Relaxed structures: Al0.4375Ga0.5625N/Al0.875Ga0.125N on Al0.25Ga0.75N(10−10)

Each layer is strained to the substrate's lattice, and an alloy is one quasirandom cell.

Bulk Al0.4375Ga0.5625N, strained in its (10-10) plane (7 Al, 9 Ga and 16 N atoms), relaxed in r2SCAN+rVV10:
32
Lattice="10.256 0 0 0 6.324 0 0 -3.162 5.4292" pbc="T T T"
N 0.691 1.548 0.888
Al 3.825 1.58 0.903
N 5.73 1.617 0.927
Ga 8.981 1.584 0.905
Ga 3.843 4.745 0.91
N 5.798 4.708 0.928
Ga 8.968 4.737 0.911
N 0.674 4.777 0.931
Al 1.296 0.005 1.809
N 3.199 0.035 1.822
Ga 6.386 0.008 1.812
N 8.333 0.004 1.809
N 3.241 3.128 1.828
Ga 1.289 3.16 1.816
Al 6.39 3.154 1.815
N 8.303 3.155 1.845
N 0.702 -0.037 3.606
Al 3.811 -0.006 3.619
N 5.707 -0.002 3.626
Ga 8.995 -0.006 3.622
N 0.612 3.202 3.642
Al 3.838 3.168 3.621
N 5.735 3.164 3.585
Al 8.967 3.165 3.615
Al 1.294 -1.587 4.522
N 3.21 -1.587 4.52
Ga 6.387 -1.582 4.523
N 8.345 -1.614 4.501
Ga 1.287 1.591 4.518
N 3.246 1.587 4.481
Ga 6.397 1.581 4.513
N 8.362 1.611 4.496

Bulk Al0.875Ga0.125N, strained in its (10-10) plane (14 Al, 2 Ga and 16 N atoms), relaxed in r2SCAN+rVV10:
32
Lattice="10.256 0 0 0 6.324 0 0 -3.162 5.3269" pbc="T T T"
N 0.644 1.581 0.902
Al 3.839 1.581 0.89
N 5.77 1.581 0.9
Al 8.967 1.581 0.892
N 0.713 4.743 0.905
Al 3.828 4.743 0.894
N 5.754 4.743 0.94
Ga 8.987 4.742 0.901
Al 1.288 0.007 1.774
N 3.211 0.005 1.761
Al 6.392 0.002 1.774
N 8.317 0.034 1.782
N 8.317 3.127 1.782
Al 1.289 3.155 1.774
N 3.211 3.157 1.761
Al 6.392 3.16 1.773
N 5.748 -0.038 3.548
N 5.748 3.2 3.548
N 0.652 -0.002 3.563
Al 3.829 -0.004 3.554
Al 8.979 -0.006 3.552
N 0.652 3.164 3.563
Al 3.829 3.166 3.554
Al 8.979 3.168 3.552
Al 1.276 -1.581 4.436
N 3.201 -1.581 4.428
Al 6.403 -1.581 4.437
N 8.341 -1.581 4.424
Al 1.286 1.581 4.428
N 3.215 1.581 4.422
Ga 6.401 1.581 4.43
N 8.379 1.581 4.387

A superlattice of the two layers (42 Al, 22 Ga and 64 N atoms), relaxed in r2SCAN:
128
Lattice="10.256 0 0 0 6.324 0 0 0 21.5123" pbc="T T T"
N 0.684 1.546 0.898
Al 3.841 1.582 0.912
N 5.757 1.621 0.887
Ga 8.973 1.59 0.898
Ga 3.835 4.744 0.912
N 5.795 4.705 0.934
Ga 8.986 4.736 0.912
N 0.701 4.78 0.895
Al 1.302 0.002 1.806
N 3.208 0.039 1.827
Ga 6.39 0.01 1.804
N 8.341 0.003 1.803
N 3.249 3.126 1.836
Ga 1.294 3.162 1.81
Al 6.395 3.152 1.813
N 8.309 3.16 1.85
N 5.716 0 3.621
N 0.62 3.204 3.64
Al 3.845 3.168 3.626
N 5.742 3.162 3.584
Al 8.974 3.166 3.618
N 0.711 6.284 3.603
Al 3.819 6.319 3.623
Ga 9.002 6.319 3.62
Ga 1.295 1.589 4.515
N 3.255 1.587 4.485
Ga 6.403 1.582 4.514
N 8.37 1.611 4.497
Al 1.302 4.736 4.522
N 3.218 4.738 4.522
Ga 6.394 4.742 4.52
N 8.354 4.711 4.504
Ga 3.85 1.582 6.344
Ga 8.976 1.576 6.342
N 0.699 4.709 6.318
Al 3.834 4.741 6.333
Ga 8.988 4.745 6.341
N 5.806 1.546 6.359
N 0.684 1.614 6.36
N 5.74 4.778 6.356
Al 1.306 3.167 7.238
Ga 6.394 3.169 7.245
N 8.343 3.164 7.247
Ga 1.298 6.321 7.247
Al 6.4 6.316 7.243
N 3.209 3.2 7.254
N 3.25 6.286 7.26
N 8.312 6.32 7.278
N 5.743 0.005 9.01
Al 8.973 0.006 9.05
N 0.713 3.127 9.032
N 0.622 0.034 9.077
Al 3.845 0.002 9.052
Al 3.818 3.158 9.052
N 5.718 3.154 9.063
Ga 9.003 3.154 9.062
N 3.208 1.573 9.936
N 3.277 4.748 9.943
Ga 6.391 4.747 9.946
N 8.36 4.776 9.92
N 8.374 1.544 9.97
Al 1.289 1.576 9.954
Ga 6.402 1.574 9.958
Ga 1.308 4.748 9.951
Al 3.824 1.579 11.739
N 0.65 1.583 11.751
N 5.742 1.578 11.799
Al 8.973 1.577 11.756
N 0.687 4.741 11.8
Al 3.837 4.744 11.75
N 5.759 4.746 11.794
Ga 8.969 4.748 11.759
Al 1.283 0.009 12.636
N 3.201 0.002 12.614
Al 6.387 0.001 12.639
N 8.31 0.038 12.647
N 8.311 3.124 12.636
Al 1.283 3.152 12.636
N 3.203 3.16 12.612
Al 6.386 3.161 12.634
N 0.645 0.001 14.423
N 0.645 3.161 14.422
Al 3.821 3.167 14.408
N 5.741 3.203 14.407
Al 8.971 3.168 14.407
Al 3.82 6.319 14.409
N 5.739 6.283 14.41
Al 8.972 6.318 14.412
N 8.372 1.582 15.245
Al 1.278 1.582 15.289
N 3.208 1.581 15.276
Ga 6.393 1.581 15.287
Al 1.268 4.743 15.294
N 3.192 4.743 15.284
Al 6.394 4.743 15.297
N 8.334 4.742 15.28
N 0.704 1.582 17.09
Al 3.82 1.581 17.075
N 5.746 1.58 17.124
Ga 8.976 1.581 17.087
N 0.636 4.743 17.087
Al 3.83 4.743 17.074
N 5.76 4.744 17.085
Al 8.959 4.743 17.073
N 3.201 3.165 17.944
N 3.203 6.322 17.945
Al 1.28 3.169 17.96
Al 6.382 3.165 17.955
N 8.308 3.2 17.962
Al 1.28 6.318 17.957
Al 6.381 6.321 17.96
N 8.307 6.286 17.965
N 0.642 0.006 19.743
Al 3.822 0.007 19.738
N 5.739 0.035 19.737
Al 8.972 0.004 19.733
N 5.736 3.127 19.725
Al 3.822 3.155 19.737
Al 8.973 3.159 19.729
N 0.644 3.158 19.751
Al 1.28 1.578 20.619
N 3.202 1.582 20.627
Al 6.386 1.586 20.616
N 8.313 1.584 20.567
Al 1.27 4.747 20.609
N 3.189 4.743 20.574
Ga 6.405 4.738 20.61
N 8.381 4.741 20.577
